Relaxed crystal structures

Zn2(N3)N (Pna21), relaxed in r2SCAN:
{"group": "Pna2_1", "cell": {"a": 5.939, "b": 8.333, "c": 6.094}, "sites": [["Zn", "4a", 0.0477, 0.0279, 0.3], ["Zn", "4a", 0.3519, 0.2045, 0.9772], ["N", "4a", 0.0563, 0.1221, 0.0137], ["N", "4a", 0.5174, 0.1262, 0.4455], ["N", "4a", 0.5887, 0.2476, 0.5079], ["N", "4a", 0.4416, 1.0031, 0.3821]]}

Zn4WN4Te (I-4), relaxed in r2SCAN:
{"group": "I-4", "cell": {"a": 7.72, "c": 4.832}, "sites": [["W", "2a", 0, 0, 0], ["Te", "2d", 0, 0.5, 0.75], ["Zn", "8g", 0.2367, 0.3748, 0.0578], ["N", "8g", 0.0886, 0.1763, 0.2298]]}

Zn20W6ON24Te (P3), relaxed in r2SCAN:
{"group": "P3", "cell": {"a": 11.884, "c": 5.348}, "sites": [["W", "3d", 0.3519, 0.0973, 0], ["W", "3d", 0.6388, 0.8893, 0.5015], ["Zn", "3d", 0.1311, 0.1805, 0.0012], ["Zn", "3d", 0.8754, 0.8282, 0.5018], ["Zn", "3d", 0.435, 0.4126, 0.0023], ["Zn", "3d", 0.5639, 0.588, 0.5017], ["Zn", "3d", 0.2029, 0.4892, 0.0019], ["Zn", "3d", 0.8276, 0.5585, 0.515], ["Zn", "1c", "2/3", "1/3", 0.8902], ["Zn", "1b", "1/3", "2/3", 0.5015], ["Te", "1c", "2/3", "1/3", 0.3746], ["O", "1b", "1/3", "2/3", 0.8834], ["N", "3d", 0.3485, 0.0935, 0.3476], ["N", "3d", 0.4091, 0.9843, 0.8832], ["N", "3d", 0.1842, 0.0499, 0.8835], ["N", "3d", 0.4652, 0.266, 0.8885], ["N", "3d", 0.6368, 0.893, 0.8497], ["N", "3d", 0.5863, 0.0035, 0.3825], ["N", "3d", 0.8097, 0.9469, 0.3847], ["N", "3d", 0.5174, 0.7235, 0.3838]]}

Mg10Zn10W6ON24Te (P3), relaxed in r2SCAN:
{"group": "P3", "cell": {"a": 12.06, "c": 5.337}, "sites": [["W", "3d", 0.3524, 0.0974, 0], ["W", "3d", 0.6398, 0.8916, 0.5047], ["Zn", "3d", 0.1312, 0.1808, 0.001], ["Mg", "3d", 0.872, 0.8243, 0.496], ["Mg", "3d", 0.4369, 0.4103, 0.9989], ["Zn", "3d", 0.5652, 0.5891, 0.5021], ["Mg", "3d", 0.2046, 0.4892, 0.9988], ["Zn", "3d", 0.8263, 0.5559, 0.5115], ["Zn", "1c", "2/3", "1/3", 0.8861], ["Mg", "1b", "1/3", "2/3", 0.5164], ["Te", "1c", "2/3", "1/3", 0.3716], ["O", "1b", "1/3", "2/3", 0.8943], ["N", "3d", 0.3528, 0.0957, 0.3489], ["N", "3d", 0.4066, 0.9851, 0.886], ["N", "3d", 0.1852, 0.0502, 0.892], ["N", "3d", 0.466, 0.2624, 0.8855], ["N", "3d", 0.6394, 0.8954, 0.853], ["N", "3d", 0.5856, 0.0037, 0.3906], ["N", "3d", 0.8068, 0.9467, 0.388], ["N", "3d", 0.5207, 0.7266, 0.3953]]}

Zn20Si20AsN39 (P1), relaxed in r2SCAN:
{"group": "P1", "cell": {"a": 11.718, "b": 6.296, "c": 11.391, "alpha": 89.86, "beta": 92.09, "gamma": 90.14}, "sites": [["Zn", "1a", 0.023, 0.619, 0.964], ["Zn", "1a", 0.2374, 0.6296, 0.3862], ["Zn", "1a", 0.4394, 0.625, 0.7922], ["Zn", "1a", 0.6397, 0.6263, 0.192], ["Zn", "1a", 0.8381, 0.6275, 0.5921], ["Zn", "1a", 0.0576, 0.3399, 0.2455], ["Zn", "1a", 0.2716, 0.3788, 0.6255], ["Zn", "1a", 0.4811, 0.3725, 0.0227], ["Zn", "1a", 0.6697, 0.3791, 0.4268], ["Zn", "1a", 0.8684, 0.3741, 0.8214], ["Zn", "1a", 0.2398, 0.8751, 0.8934], ["Zn", "1a", 0.4416, 0.8827, 0.2923], ["Zn", "1a", 0.6377, 0.8769, 0.6911], ["Zn", "1a", 0.8392, 0.8785, 0.0918], ["Zn", "1a", 0.0369, 0.8804, 0.4961], ["Zn", "1a", 0.2698, 0.1256, 0.1264], ["Zn", "1a", 0.4722, 0.1257, 0.5265], ["Zn", "1a", 0.6757, 0.1262, 0.9241], ["Zn", "1a", 0.8627, 0.1343, 0.3313], ["Zn", "1a", 0.0724, 0.1271, 0.7278], ["Si", "1a", 0.0315, 0.1273, 0.9948], ["Si", "1a", 0.236, 0.1305, 0.3991], ["Si", "1a", 0.4361, 0.1256, 0.7934], ["Si", "1a", 0.6352, 0.1265, 0.1954], ["Si", "1a", 0.8331, 0.1288, 0.5942], ["Si", "1a", 0.0654, 0.9003, 0.2357], ["Si", "1a", 0.2776, 0.8766, 0.6242], ["Si", "1a", 0.4833, 0.8799, 0.0211], ["Si", "1a", 0.6742, 0.8769, 0.4253], ["Si", "1a", 0.8755, 0.88, 0.8208], ["Si", "1a", 0.238, 0.3745, 0.8943], ["Si", "1a", 0.4376, 0.3748, 0.2962], ["Si", "1a", 0.6337, 0.3772, 0.694], ["Si", "1a", 0.8322, 0.3767, 0.094], ["Si", "1a", 0.0335, 0.3783, 0.4979], ["Si", "1a", 0.3002, 0.622, 0.1184], ["Si", "1a", 0.475, 0.6266, 0.5239], ["Si", "1a", 0.6783, 0.6279, 0.9218], ["Si", "1a", 0.8724, 0.6313, 0.3263], ["Si", "1a", 0.0787, 0.628, 0.7221], ["N", "1a", 0.0923, 0.1019, 0.1377], ["N", "1a", 0.2993, 0.1014, 0.5389], ["N", "1a", 0.5029, 0.1002, 0.933], ["N", "1a", 0.6921, 0.1013, 0.3389], ["N", "1a", 0.8971, 0.1015, 0.7339], ["N", "1a", 0.15, 0.9129, 0.365], ["N", "1a", 0.3537, 0.9017, 0.759], ["N", "1a", 0.555, 0.9033, 0.1581], ["N", "1a", 0.7519, 0.9044, 0.5589], ["N", "1a", 0.9487, 0.9073, 0.955], ["N", "1a", 0.3101, 0.3952, 0.0322], ["N", "1a", 0.4966, 0.4022, 0.4383], ["N", "1a", 0.6967, 0.4046, 0.8349], ["N", "1a", 0.8875, 0.4064, 0.2389], ["N", "1a", 0.0965, 0.4032, 0.6379], ["N", "1a", 0.3624, 0.6027, 0.2593], ["N", "1a", 0.5516, 0.5999, 0.6582], ["N", "1a", 0.7528, 0.602, 0.0575], ["N", "1a", 0.9519, 0.6015, 0.4594], ["N", "1a", 0.1569, 0.5976, 0.8538], ["As", "1a", 0.1168, 0.6195, 0.1414], ["N", "1a", 0.3287, 0.655, 0.5482], ["N", "1a", 0.5332, 0.655, 0.948], ["N", "1a", 0.7266, 0.6552, 0.352], ["N", "1a", 0.9316, 0.656, 0.7494], ["N", "1a", 0.1441, 0.3493, 0.4007], ["N", "1a", 0.3446, 0.3464, 0.7911], ["N", "1a", 0.5449, 0.3479, 0.1934], ["N", "1a", 0.7426, 0.351, 0.593], ["N", "1a", 0.9352, 0.3403, 0.9881], ["N", "1a", 0.3386, 0.8534, 0.0464], ["N", "1a", 0.5286, 0.8497, 0.451], ["N", "1a", 0.7303, 0.8496, 0.8466], ["N", "1a", 0.9199, 0.8642, 0.2571], ["N", "1a", 0.1308, 0.8525, 0.65], ["N", "1a", 0.3425, 0.1562, 0.2942], ["N", "1a", 0.544, 0.1536, 0.6918], ["N", "1a", 0.7423, 0.1537, 0.0932], ["N", "1a", 0.9416, 0.1574, 0.494], ["N", "1a", 0.1439, 0.1543, 0.8964]]}

Zn20Ge2Si18AsN39 (P1), relaxed in r2SCAN:
{"group": "P1", "cell": {"a": 11.743, "b": 6.312, "c": 11.433, "alpha": 89.95, "beta": 92.04, "gamma": 90.04}, "sites": [["Zn", "1a", 0.023, 0.619, 0.964], ["Zn", "1a", 0.2411, 0.6256, 0.3961], ["Zn", "1a", 0.4414, 0.6247, 0.7972], ["Zn", "1a", 0.6406, 0.6261, 0.1968], ["Zn", "1a", 0.8401, 0.6269, 0.5968], ["Zn", "1a", 0.0579, 0.3338, 0.2529], ["Zn", "1a", 0.2738, 0.3779, 0.6307], ["Zn", "1a", 0.4841, 0.3718, 0.0267], ["Zn", "1a", 0.671, 0.377, 0.4328], ["Zn", "1a", 0.8697, 0.3735, 0.8252], ["Zn", "1a", 0.2416, 0.8774, 0.896], ["Zn", "1a", 0.4447, 0.8844, 0.2991], ["Zn", "1a", 0.6402, 0.8761, 0.696], ["Zn", "1a", 0.8388, 0.8786, 0.0958], ["Zn", "1a", 0.0387, 0.8789, 0.5019], ["Zn", "1a", 0.2732, 0.1281, 0.1306], ["Zn", "1a", 0.4748, 0.1247, 0.5328], ["Zn", "1a", 0.6786, 0.1266, 0.9284], ["Zn", "1a", 0.862, 0.134, 0.3369], ["Zn", "1a", 0.0736, 0.1273, 0.731], ["Si", "1a", 0.0331, 0.1285, 0.9973], ["Si", "1a", 0.2392, 0.1288, 0.4057], ["Si", "1a", 0.4391, 0.1255, 0.7978], ["Si", "1a", 0.636, 0.1266, 0.2004], ["Si", "1a", 0.8348, 0.1278, 0.5988], ["Ge", "1a", 0.0676, 0.8929, 0.2395], ["Si", "1a", 0.2802, 0.8765, 0.6297], ["Si", "1a", 0.4861, 0.8829, 0.0247], ["Si", "1a", 0.6753, 0.8755, 0.4306], ["Si", "1a", 0.8772, 0.88, 0.8252], ["Si", "1a", 0.2399, 0.3721, 0.8966], ["Si", "1a", 0.4401, 0.3741, 0.3036], ["Si", "1a", 0.636, 0.3769, 0.699], ["Si", "1a", 0.8331, 0.376, 0.0984], ["Si", "1a", 0.0348, 0.3771, 0.5025], ["Ge", "1a", 0.3008, 0.6239, 0.1239], ["Si", "1a", 0.4775, 0.6255, 0.5301], ["Si", "1a", 0.6801, 0.6278, 0.9265], ["Si", "1a", 0.8715, 0.6289, 0.3315], ["Si", "1a", 0.0812, 0.6279, 0.7262], ["N", "1a", 0.0972, 0.1094, 0.1379], ["N", "1a", 0.3022, 0.1011, 0.5449], ["N", "1a", 0.5071, 0.1008, 0.9363], ["N", "1a", 0.6918, 0.0997, 0.344], ["N", "1a", 0.8986, 0.1005, 0.7382], ["N", "1a", 0.1562, 0.9067, 0.3768], ["N", "1a", 0.3566, 0.9023, 0.7636], ["N", "1a", 0.5562, 0.9036, 0.1625], ["N", "1a", 0.754, 0.9037, 0.5633], ["N", "1a", 0.9501, 0.9079, 0.9595], ["N", "1a", 0.3139, 0.3844, 0.0323], ["N", "1a", 0.499, 0.4002, 0.4452], ["N", "1a", 0.6988, 0.4049, 0.8395], ["N", "1a", 0.8882, 0.4046, 0.2435], ["N", "1a", 0.0981, 0.4035, 0.6417], ["N", "1a", 0.3659, 0.6049, 0.2732], ["N", "1a", 0.5543, 0.5994, 0.6638], ["N", "1a", 0.7537, 0.6013, 0.0621], ["N", "1a", 0.9532, 0.6002, 0.4633], ["N", "1a", 0.1595, 0.5974, 0.8576], ["As", "1a", 0.1137, 0.6052, 0.1422], ["N", "1a", 0.3316, 0.6537, 0.5555], ["N", "1a", 0.5351, 0.6557, 0.9528], ["N", "1a", 0.7262, 0.6519, 0.3579], ["N", "1a", 0.9341, 0.656, 0.7541], ["N", "1a", 0.1457, 0.3457, 0.4057], ["N", "1a", 0.3471, 0.3455, 0.7944], ["N", "1a", 0.5458, 0.3483, 0.1988], ["N", "1a", 0.7449, 0.3504, 0.5982], ["N", "1a", 0.9356, 0.3399, 0.9918], ["N", "1a", 0.3411, 0.8671, 0.0468], ["N", "1a", 0.5305, 0.8486, 0.4577], ["N", "1a", 0.7325, 0.8486, 0.8514], ["N", "1a", 0.9127, 0.8634, 0.2621], ["N", "1a", 0.1333, 0.852, 0.6551], ["N", "1a", 0.3447, 0.1568, 0.3001], ["N", "1a", 0.547, 0.1533, 0.6968], ["N", "1a", 0.7429, 0.1544, 0.098], ["N", "1a", 0.9432, 0.1565, 0.4987], ["N", "1a", 0.1442, 0.1552, 0.8977]]}

Mg10Zn10Ge2Si18AsN39 (P1), relaxed in r2SCAN:
{"group": "P1", "cell": {"a": 11.772, "b": 6.409, "c": 11.415, "alpha": 89.88, "beta": 92.37, "gamma": 90}, "sites": [["Mg", "1a", 0.019, 0.62, 0.955], ["Mg", "1a", 0.2421, 0.6268, 0.3978], ["Mg", "1a", 0.4427, 0.626, 0.801], ["Mg", "1a", 0.6423, 0.6277, 0.2002], ["Mg", "1a", 0.8426, 0.6288, 0.6025], ["Zn", "1a", 0.0633, 0.3449, 0.2569], ["Zn", "1a", 0.2775, 0.3806, 0.636], ["Zn", "1a", 0.4877, 0.3731, 0.0326], ["Zn", "1a", 0.6738, 0.381, 0.4388], ["Zn", "1a", 0.8702, 0.3704, 0.8316], ["Zn", "1a", 0.2452, 0.8815, 0.9016], ["Zn", "1a", 0.4482, 0.8872, 0.3043], ["Zn", "1a", 0.6429, 0.8798, 0.7014], ["Zn", "1a", 0.8428, 0.8821, 0.1029], ["Zn", "1a", 0.0422, 0.8823, 0.5065], ["Mg", "1a", 0.2748, 0.1303, 0.1335], ["Mg", "1a", 0.4768, 0.1266, 0.535], ["Mg", "1a", 0.6816, 0.1288, 0.9326], ["Mg", "1a", 0.8637, 0.1367, 0.3399], ["Mg", "1a", 0.0763, 0.1288, 0.7341], ["Si", "1a", 0.0348, 0.1336, 1.0051], ["Si", "1a", 0.2409, 0.1317, 0.4124], ["Si", "1a", 0.4416, 0.1278, 0.8044], ["Si", "1a", 0.6382, 0.1298, 0.2077], ["Si", "1a", 0.8369, 0.1305, 0.6055], ["Ge", "1a", 0.07, 0.8969, 0.2451], ["Si", "1a", 0.2838, 0.8791, 0.6356], ["Si", "1a", 0.4897, 0.8857, 0.0311], ["Si", "1a", 0.6788, 0.8776, 0.4373], ["Si", "1a", 0.8801, 0.8848, 0.8331], ["Si", "1a", 0.2442, 0.375, 0.9029], ["Si", "1a", 0.4439, 0.3774, 0.3094], ["Si", "1a", 0.6392, 0.3793, 0.705], ["Si", "1a", 0.8375, 0.38, 0.1055], ["Si", "1a", 0.0385, 0.3795, 0.5085], ["Ge", "1a", 0.305, 0.6268, 0.1282], ["Si", "1a", 0.4822, 0.6285, 0.5354], ["Si", "1a", 0.6848, 0.6309, 0.9325], ["Si", "1a", 0.8765, 0.632, 0.338], ["Si", "1a", 0.0883, 0.6305, 0.7312], ["N", "1a", 0.0968, 0.1153, 0.1468], ["N", "1a", 0.3033, 0.1029, 0.5522], ["N", "1a", 0.5093, 0.1023, 0.9435], ["N", "1a", 0.6929, 0.1016, 0.3522], ["N", "1a", 0.9, 0.1013, 0.7457], ["N", "1a", 0.1592, 0.9127, 0.3821], ["N", "1a", 0.3601, 0.9078, 0.7695], ["N", "1a", 0.5599, 0.9099, 0.1689], ["N", "1a", 0.7576, 0.9092, 0.57], ["N", "1a", 0.9529, 0.9163, 0.9673], ["N", "1a", 0.3188, 0.3911, 0.0381], ["N", "1a", 0.5027, 0.4065, 0.4512], ["N", "1a", 0.7016, 0.4108, 0.8457], ["N", "1a", 0.8928, 0.411, 0.2507], ["N", "1a", 0.102, 0.4089, 0.6478], ["N", "1a", 0.3721, 0.6072, 0.277], ["N", "1a", 0.5599, 0.6015, 0.6691], ["N", "1a", 0.7603, 0.6041, 0.0675], ["N", "1a", 0.9589, 0.6022, 0.4699], ["N", "1a", 0.1673, 0.5998, 0.8626], ["As", "1a", 0.1166, 0.615, 0.1445], ["N", "1a", 0.3364, 0.6579, 0.5627], ["N", "1a", 0.5405, 0.6601, 0.9613], ["N", "1a", 0.7315, 0.6555, 0.3665], ["N", "1a", 0.9417, 0.6586, 0.7681], ["N", "1a", 0.1483, 0.3459, 0.4124], ["N", "1a", 0.3501, 0.3441, 0.8007], ["N", "1a", 0.5491, 0.3482, 0.2057], ["N", "1a", 0.7482, 0.3505, 0.6056], ["N", "1a", 0.9384, 0.3424, 0.9985], ["N", "1a", 0.3455, 0.8673, 0.0525], ["N", "1a", 0.5346, 0.8485, 0.4638], ["N", "1a", 0.7364, 0.8486, 0.8573], ["N", "1a", 0.9164, 0.8635, 0.2697], ["N", "1a", 0.1374, 0.8522, 0.6607], ["N", "1a", 0.3486, 0.1616, 0.3089], ["N", "1a", 0.5507, 0.1576, 0.7044], ["N", "1a", 0.7472, 0.1601, 0.1077], ["N", "1a", 0.9471, 0.1609, 0.5075], ["N", "1a", 0.1478, 0.161, 0.907]]}
